Relaxed surfaces of HfTi3N4 (R-3m)

Miller indices refer to the conventional cell with roughly a = 3.0 Å, c = 29.9 Å. A slab's termination, or an adsorbate's site, needn't be the most stable one. Unless it was free, the lattice is the bulk crystal's, which may come from another functional.

A (01-18) slab (5 Hf, 20 N and 15 Ti atoms), relaxed in r2SCAN:
40
Lattice="3.0561 0 0 0 12.1839 0 0 0 23.7325" pbc="T T F"
N 1.528 7.547 7.411
N 1.528 4.488 7.531
Hf 0 9.166 7.53
N 1.528 10.732 7.473
N 1.528 1.519 7.596
Ti 0 0.053 7.741
Ti 0 5.956 7.654
Ti 0 2.999 7.754
N 0 2.981 9.747
Ti 1.528 4.492 9.696
N 0 5.989 9.673
Hf 1.528 7.584 9.663
N 0 9.183 9.659
Ti 1.528 10.703 9.718
N 0 12.181 9.749
Ti 1.528 1.471 9.761
Ti 0 2.936 11.849
N 1.528 10.647 11.846
N 1.528 1.455 11.887
N 1.528 4.446 11.859
Hf 0 6.051 11.866
N 1.528 7.657 11.873
Ti 0 9.166 11.884
Ti 0 12.143 11.866
Ti 1.528 1.399 14.015
Ti 1.528 7.611 14.036
N 0 9.122 13.985
Ti 1.528 10.632 13.971
N 0 12.106 13.984
N 0 2.919 14.073
Hf 1.528 4.519 14.07
N 0 6.113 14.059
Ti 0 9.104 15.978
Ti 0 12.05 15.992
Ti 0 6.146 16.079
N 1.528 10.583 16.136
Hf 0 2.936 16.202
N 1.528 7.614 16.201
N 1.528 1.37 16.259
N 1.528 4.556 16.322

A (0 1 -1 11) slab (6 Hf, 24 N and 18 Ti atoms), relaxed in r2SCAN with the first 18 atoms held:
48
Lattice="3.0561 0 0 1.5281 13.8857 0 0 0 26.1242" pbc="T T F"
N 1.528 10.842 11.052
Ti 3.056 12.344 11.286
N 1.528 13.814 11.489
Ti 1.528 1.406 11.7
N 3.056 2.884 11.911
Ti 1.528 4.355 12.114
N 3.056 5.856 12.348
Hf 1.528 7.424 12.647
N 3.056 8.992 12.945
Ti 1.528 10.494 13.179
N 3.056 11.964 13.382
Ti 1.528 13.442 13.593
N 1.528 1.035 13.804
Ti 3.056 2.505 14.007
N 1.528 4.007 14.241
Hf 3.056 5.575 14.54
N 1.528 7.143 14.838
Ti 3.056 8.644 15.072
Ti 1.528 2.315 7.72
N 3.056 3.621 7.709
Ti 1.528 5.117 8.109
N 3.056 6.589 8.115
Ti 1.528 7.993 8.476
N 3.056 9.571 8.513
Hf 1.528 11.148 8.905
N 3.056 12.684 9.061
Ti 3.056 0.204 9.411
N 1.528 1.756 9.601
Ti 3.056 3.234 9.884
N 1.528 4.746 10.056
Ti 3.056 6.226 10.264
N 1.528 7.711 10.473
Hf 3.056 9.288 10.75
N 1.528 10.121 15.242
Ti 3.056 11.619 15.442
N 1.528 13.071 15.667
Ti 1.528 0.639 15.881
N 3.056 2.173 16.251
Hf 1.528 3.814 16.716
N 3.056 5.356 16.743
Ti 1.528 6.926 16.826
N 3.056 8.306 17.207
Ti 1.528 9.777 17.207
N 3.056 11.204 17.576
Ti 1.528 12.636 17.618
N 1.528 0.13 18.081
Hf 3.056 1.712 18.342
N 1.528 3.048 18.577

A (01-15) slab (10 Hf, 40 N and 30 Ti atoms), relaxed in r2SCAN:
80
Lattice="6.1123 0 0 1.5281 10.867 0 0 0 27.0942" pbc="T T F"
Hf 1.529 10.422 7.337
N 2.962 9.107 7.732
N 6.208 9.108 7.732
Ti 4.583 7.755 8.237
Ti 1.528 7.623 8.293
N 3.069 6.279 8.424
N 6.101 6.279 8.419
Ti 1.525 4.866 8.94
Ti 4.59 4.906 8.927
N 3.057 3.416 9.049
N 6.111 3.432 9.072
N 6.111 0.484 9.3
Ti 1.549 2.041 9.442
Ti 4.561 2.048 9.44
N 3.057 0.552 9.615
Hf 3.097 9.872 9.805
Hf 6.072 9.873 9.804
N 1.528 8.221 10.176
N 4.584 8.241 10.156
Ti 6.101 6.735 10.543
Ti 3.066 6.739 10.557
N 1.527 5.277 10.875
N 4.585 5.275 10.871
Ti 3.059 3.806 11.184
Ti 6.111 3.819 11.223
N 1.526 2.354 11.439
N 4.588 2.354 11.437
Ti 6.112 0.871 11.649
Ti 3.055 0.914 11.784
N 3.054 10.287 12.027
N 6.114 10.287 12.026
Hf 1.527 8.723 12.287
Hf 4.585 8.736 12.278
N 3.056 7.168 12.662
N 6.112 7.168 12.661
Ti 1.539 5.646 12.916
Ti 4.574 5.657 12.904
N 3.058 4.22 13.294
N 6.11 4.214 13.263
Ti 1.528 2.748 13.547
Ti 4.584 2.748 13.547
N 3.058 1.281 13.831
N 6.111 1.275 13.8
Ti 3.045 10.717 14.178
Ti 6.123 10.706 14.19
N 1.528 9.195 14.432
N 4.584 9.194 14.433
Hf 3.057 7.639 14.807
Hf 6.111 7.626 14.816
N 1.53 6.076 15.067
N 4.583 6.076 15.068
Ti 6.113 4.582 15.311
Ti 3.057 4.625 15.445
N 1.531 3.141 15.655
N 4.581 3.142 15.657
Ti 3.057 1.677 15.871
Ti 6.11 1.689 15.91
N 1.529 0.218 16.219
N 4.583 0.22 16.223
Ti 1.518 9.623 16.537
Ti 4.595 9.627 16.551
N 3.056 8.142 16.918
N 6.112 8.121 16.938
Hf 1.487 6.49 17.289
Hf 4.625 6.49 17.29
N 6.111 4.944 17.48
Ti 4.607 3.448 17.654
Ti 1.507 3.455 17.652
N 3.057 5.011 17.794
N 3.057 2.063 18.022
N 6.111 2.079 18.045
Ti 1.532 0.63 18.154
Ti 4.578 0.589 18.167
N 1.515 10.084 18.67
N 4.596 10.083 18.675
Ti 3.056 8.739 18.801
Ti 6.114 8.608 18.857
N 1.622 7.255 19.362
N 4.488 7.254 19.362
Hf 3.056 5.94 19.757
